Relaxed point defects in Hg2CdZnS4 (I-42m)

Each is one defect in a periodic cell, named by the atoms that it adds and removes. Nearby atoms may have rearranged, and its site needn't be the most stable one. Unless it was free, the lattice is the bulk crystal's, which may come from another functional.

One interstitial Cu atom (Cd6CuHg12S24Zn6, charge -1), loosely relaxed in r2SCAN:
49
Lattice="2.891 -8.6731 -5.7564 2.891 8.6731 -5.7564 8.6731 -2.891 5.7564" pbc="T T T"
Hg 5.778 -2.885 -8.629
Hg 8.641 -0.025 -8.584
Hg 5.789 2.879 -8.613
S 7.111 -4.427 -7.079
S 4.431 -1.385 -7.063
S 10.172 -1.394 -7.057
S 7.11 1.333 -7.059
S 4.39 4.378 -7.085
Zn 5.722 -5.759 -5.778
Zn 5.745 5.741 -5.764
Cd 2.957 -8.617 -5.738
Cd 2.9 -2.909 -5.728
Cd 8.642 -2.927 -5.711
Zn 11.518 -0.063 -5.682
Zn 5.768 -0.022 -5.723
Cd 8.66 2.874 -5.75
S 10.3 -4.44 -4.49
S 7.003 -7.167 -4.446
S 4.422 -4.433 -4.386
S 12.93 -1.388 -4.39
S 7.148 -1.349 -4.385
S 10.161 1.325 -4.392
S 4.439 1.366 -4.401
S 7.098 4.387 -4.428
S 4.421 7.119 -4.432
Hg 8.626 -5.9 -2.851
Hg 5.8 -2.882 -2.872
Hg 2.914 0.005 -2.881
Hg 11.577 -2.913 -2.844
Hg 8.645 0.034 -2.786
Hg 5.791 2.884 -2.809
S 10.199 4.413 -1.546
S 7.308 -4.312 -1.379
S 1.528 1.572 -1.406
S 4.214 -1.573 -1.34
S 10.013 -1.572 -1.336
S 9.984 -7.353 -1.181
S 7.334 1.583 -1.196
Zn 8.946 3.161 -0.222
Zn 8.67 -2.967 -0.052
Cd 11.527 -0.044 0.022
Cd 5.685 -0.049 0.059
S 10.024 1.62 1.247
Cu 7.572 1.775 1.234
S 10.058 -4.231 1.319
S 7.31 -1.603 1.25
Hg 8.764 -5.856 2.787
Hg 5.692 -2.813 2.797
Hg 8.557 -0.035 2.924

One interstitial Cu atom (Cd16CuHg32S64Zn16, charge +1), relaxed in r2SCAN:
129
Lattice="0 -11.5641 -11.5127 -11.5641 0 -11.5127 11.5641 0 -11.5127" pbc="T T T"
Hg -0.003 -8.666 -31.625
S 1.375 -10.212 -30.124
Zn 0.019 -11.543 -28.76
Cd -2.891 -8.684 -28.756
Cd 2.876 -8.656 -28.751
Zn -0.023 -5.797 -28.76
S -1.337 -10.198 -27.418
S 4.431 -10.207 -27.447
S 1.329 -7.142 -27.417
Hg 2.884 -11.558 -25.91
Hg -5.782 -8.712 -25.9
Hg 2.869 -5.804 -25.886
Hg -0.019 -8.663 -25.831
S -4.238 -10.032 -24.374
S 1.539 -10.042 -24.352
S 7.318 -9.993 -24.363
S 4.258 -7.315 -24.368
S 1.553 -4.233 -24.357
S -1.54 -7.269 -24.332
Cd -5.741 -11.563 -23.013
Cd 5.786 -11.513 -23.013
Zn -8.689 -8.689 -23.009
Zn 2.909 -8.675 -23.035
Zn -2.928 -8.639 -23.033
Cd 5.789 -5.786 -23.015
Cd 0.006 -5.718 -22.986
Cu -3.18 -5.5 -22.273
S -7.288 -10.02 -21.684
S -1.571 -10.03 -21.717
S 4.236 -10.019 -21.666
S 10.031 -10.013 -21.679
S -4.302 -7.329 -21.68
S 1.551 -7.302 -21.716
S 7.315 -7.315 -21.67
S -1.512 -4.162 -21.657
S 4.262 -4.242 -21.682
S 1.511 -1.551 -21.692
Hg 0.075 -8.763 -20.269
Hg 2.941 -5.815 -20.167
Hg 8.645 -11.504 -20.145
Hg 5.781 -8.674 -20.132
Hg 8.666 -5.774 -20.131
Hg 5.785 -2.896 -20.113
Hg -5.955 -8.799 -19.923
Hg 0.157 -2.74 -19.92
Hg -2.884 -5.8 -19.696
S -4.398 -10.243 -18.59
S 1.357 -10.209 -18.617
S 7.121 -10.206 -18.582
S -1.253 -7.242 -18.596
S -7.18 -7.077 -18.581
S 4.428 -7.147 -18.592
S 10.192 -7.142 -18.599
S 1.396 -4.476 -18.593
S 7.143 -4.427 -18.59
S -4.516 -4.337 -18.569
S 4.413 -1.36 -18.608
S -1.396 -1.31 -18.576
Cd 2.884 -8.681 -17.257
Zn 5.8 -5.802 -17.261
Cd -8.666 -2.89 -17.258
Zn -5.798 -0.022 -17.261
Zn 5.774 -0.029 -17.252
Cd -2.875 -8.693 -17.242
Zn -5.809 -5.755 -17.205
Zn 0.012 -5.796 -17.244
Cd -2.91 -2.865 -17.222
Cd 2.93 -2.933 -17.234
Cd 8.674 -2.888 -17.244
S -4.413 -7.133 -15.95
S -1.367 -4.438 -15.951
S -1.336 -10.217 -15.928
S 4.415 -10.221 -15.937
S 1.346 -7.163 -15.917
S 7.136 -7.155 -15.913
S 4.455 -4.465 -15.89
S -7.154 -4.408 -15.884
S 10.209 -4.419 -15.913
S 1.368 -1.373 -15.939
S 7.127 -1.378 -15.899
S -4.446 -1.345 -15.898
Hg 2.875 -11.556 -14.392
Hg -2.926 -11.509 -14.401
Hg -5.785 -8.659 -14.405
Hg -0.004 -8.695 -14.354
Hg -2.896 -5.781 -14.381
Hg 2.838 -5.78 -14.381
Hg 8.652 -5.763 -14.407
Hg -11.524 -2.895 -14.387
Hg -0.028 -2.878 -14.407
Hg 5.733 -2.877 -14.352
Hg -2.872 -0.002 -14.387
Hg -5.801 -2.864 -14.34
S 4.194 -7.368 -12.894
S -1.529 -7.302 -12.852
S -4.254 -4.256 -12.856
S 1.517 -4.23 -12.861
S 10.029 -1.507 -12.91
S 1.526 -10.052 -12.829
S -1.548 -1.552 -12.847
S -7.324 -1.5 -12.826
S 4.252 -1.513 -12.824
S 7.332 -4.307 -12.743
Zn -2.878 -8.646 -11.497
Cd 0.008 -5.776 -11.503
Cd 5.617 -5.849 -11.502
Zn -8.65 -2.888 -11.501
Zn -2.9 -2.92 -11.502
Zn 2.863 -2.871 -11.522
Zn 8.714 -2.8 -11.524
Cd -0.019 -0.009 -11.516
Cd 11.525 -0.007 -11.508
S 1.531 -7.326 -10.168
S -1.534 -4.255 -10.165
S 4.186 -4.243 -10.174
S -4.246 -1.557 -10.168
S 1.522 -1.523 -10.167
S 7.325 -1.496 -10.186
Hg 5.749 -2.854 -8.738
Hg -8.679 -0.008 -8.666
Hg -2.876 -0.029 -8.656
Hg 2.802 -5.749 -8.62
Hg -0.014 -2.879 -8.636
Hg 2.898 -0.016 -8.616
S 1.322 -4.406 -7.066
S -1.367 -1.356 -7.092
S 4.434 -1.378 -7.106
Zn 0.004 -0.007 -5.773
S 1.361 -1.348 -4.43

One interstitial Cu atom (Cd16CuHg32S64Zn16, charge +2, atomic moments summing to 0.8 μB), relaxed in r2SCAN:
129
Lattice="0 -11.5641 -11.5127 -11.5641 0 -11.5127 11.5641 0 -11.5127" pbc="T T T"
S 1.36 -10.204 -30.126
Cd 2.893 -8.674 -28.77
S -1.365 -10.213 -27.449
S 4.432 -10.21 -27.444
S 1.364 -7.119 -27.444
Hg 0.075 -8.733 -25.962
Hg -5.807 -8.709 -25.893
S -4.248 -10.04 -24.379
S 1.53 -10.033 -24.355
S 7.321 -10.021 -24.366
S -1.568 -7.265 -24.368
S 4.257 -7.319 -24.367
S 1.56 -4.231 -24.383
Cd 5.8 -11.554 -23.012
Zn -2.893 -8.733 -23.033
Zn 2.915 -8.684 -23.034
Cu -2.885 -5.79 -23.01
Cd 0.111 -5.787 -23.02
Cd 5.789 -5.784 -23.018
S -7.308 -10.029 -21.703
S -1.536 -10.037 -21.686
S 4.253 -10.037 -21.691
S 10.033 -10.02 -21.689
S -4.211 -7.272 -21.691
S 1.566 -7.34 -21.675
S 7.322 -7.319 -21.692
S -1.564 -4.294 -21.693
S 4.254 -4.244 -21.689
S 1.532 -1.536 -21.701
Hg 8.674 -11.539 -20.15
Hg 0.023 -8.712 -20.161
Hg 5.785 -8.669 -20.157
Hg -5.87 -8.743 -20.062
Hg 2.924 -5.784 -20.148
Hg 0.088 -2.821 -20.064
Hg 2.893 0.001 -20.137
Hg -2.888 -5.781 -19.914
S -4.402 -10.21 -18.61
S 1.369 -10.212 -18.608
S 7.134 -10.212 -18.621
S -1.309 -7.183 -18.585
S -7.149 -7.117 -18.609
S 4.428 -7.147 -18.615
S 10.206 -7.135 -18.613
S -4.465 -4.38 -18.585
S 1.373 -4.445 -18.609
S 7.145 -4.426 -18.612
S -1.373 -1.353 -18.609
S 4.43 -1.357 -18.614
Cd 2.895 -8.673 -17.263
Cd 8.676 -8.686 -17.291
Zn 5.774 -5.776 -17.295
Cd -8.67 -2.892 -17.264
Cd 2.899 -2.89 -17.258
Zn 0.011 0 -17.269
Cd -2.883 -8.682 -17.233
Zn -5.789 -5.788 -17.245
Zn 0.014 -5.775 -17.246
Cd -2.889 -2.882 -17.234
S 7.098 -7.184 -15.965
S 10.253 -4.383 -15.964
S -1.339 -10.218 -15.927
S 4.424 -10.22 -15.941
S -4.42 -7.136 -15.931
S 1.357 -7.146 -15.929
S -7.133 -4.419 -15.929
S -1.355 -4.431 -15.93
S 4.425 -4.446 -15.931
S -4.434 -1.351 -15.925
S 1.36 -1.357 -15.931
S 7.154 -1.355 -15.934
Hg 8.671 -5.778 -14.625
Hg -2.893 -11.536 -14.388
Hg -5.776 -8.672 -14.385
Hg -0.002 -8.67 -14.377
Hg -8.638 -5.782 -14.387
Hg -2.891 -5.781 -14.376
Hg 2.858 -5.779 -14.388
Hg -11.539 -2.856 -14.378
Hg -5.779 -2.892 -14.375
Hg -0.002 -2.891 -14.387
Hg 5.712 -2.833 -14.446
Hg -2.887 -0.025 -14.388
Hg 2.895 0 -14.386
S 1.536 -10.038 -12.854
S -1.528 -7.312 -12.853
S 4.228 -7.331 -12.872
S 7.355 -4.299 -12.854
S -4.248 -4.25 -12.853
S 1.53 -4.244 -12.855
S -7.313 -1.525 -12.852
S -1.531 -1.54 -12.856
S 10.036 -1.521 -12.867
S 4.259 -1.531 -12.84
Cd -0.009 -11.551 -11.511
Zn -2.883 -8.664 -11.514
Zn 2.876 -8.675 -11.516
Cd 0 -5.781 -11.505
Cd 5.678 -5.779 -11.506
Zn -8.651 -2.887 -11.512
Zn -2.884 -2.901 -11.519
Zn 2.873 -2.882 -11.52
Zn 8.684 -2.832 -11.524
Cd -5.765 -0.013 -11.512
Cd -0.009 -0.011 -11.5
S 1.534 -7.322 -10.177
S -1.533 -4.249 -10.178
S 4.222 -4.226 -10.161
S -4.241 -1.548 -10.179
S 1.535 -1.53 -10.177
S 7.326 -1.53 -10.174
Hg -0.003 -8.667 -8.631
Hg -2.892 -5.78 -8.642
Hg 2.857 -5.778 -8.634
Hg -5.775 -2.894 -8.633
Hg -0.002 -2.893 -8.643
Hg 5.763 -2.851 -8.648
Hg -2.89 -0.026 -8.639
Hg 2.893 0 -8.633
S 1.358 -4.416 -7.101
S -1.346 -1.35 -7.107
S 4.42 -1.352 -7.095
Zn 0.013 -5.79 -5.78
Cd -2.887 -2.878 -5.779
Zn -5.78 0 -5.756
Zn 0.009 -0.002 -5.763
Zn 5.788 -0.003 -5.764
S 1.366 -1.349 -4.426
Hg 2.892 0.001 -2.878
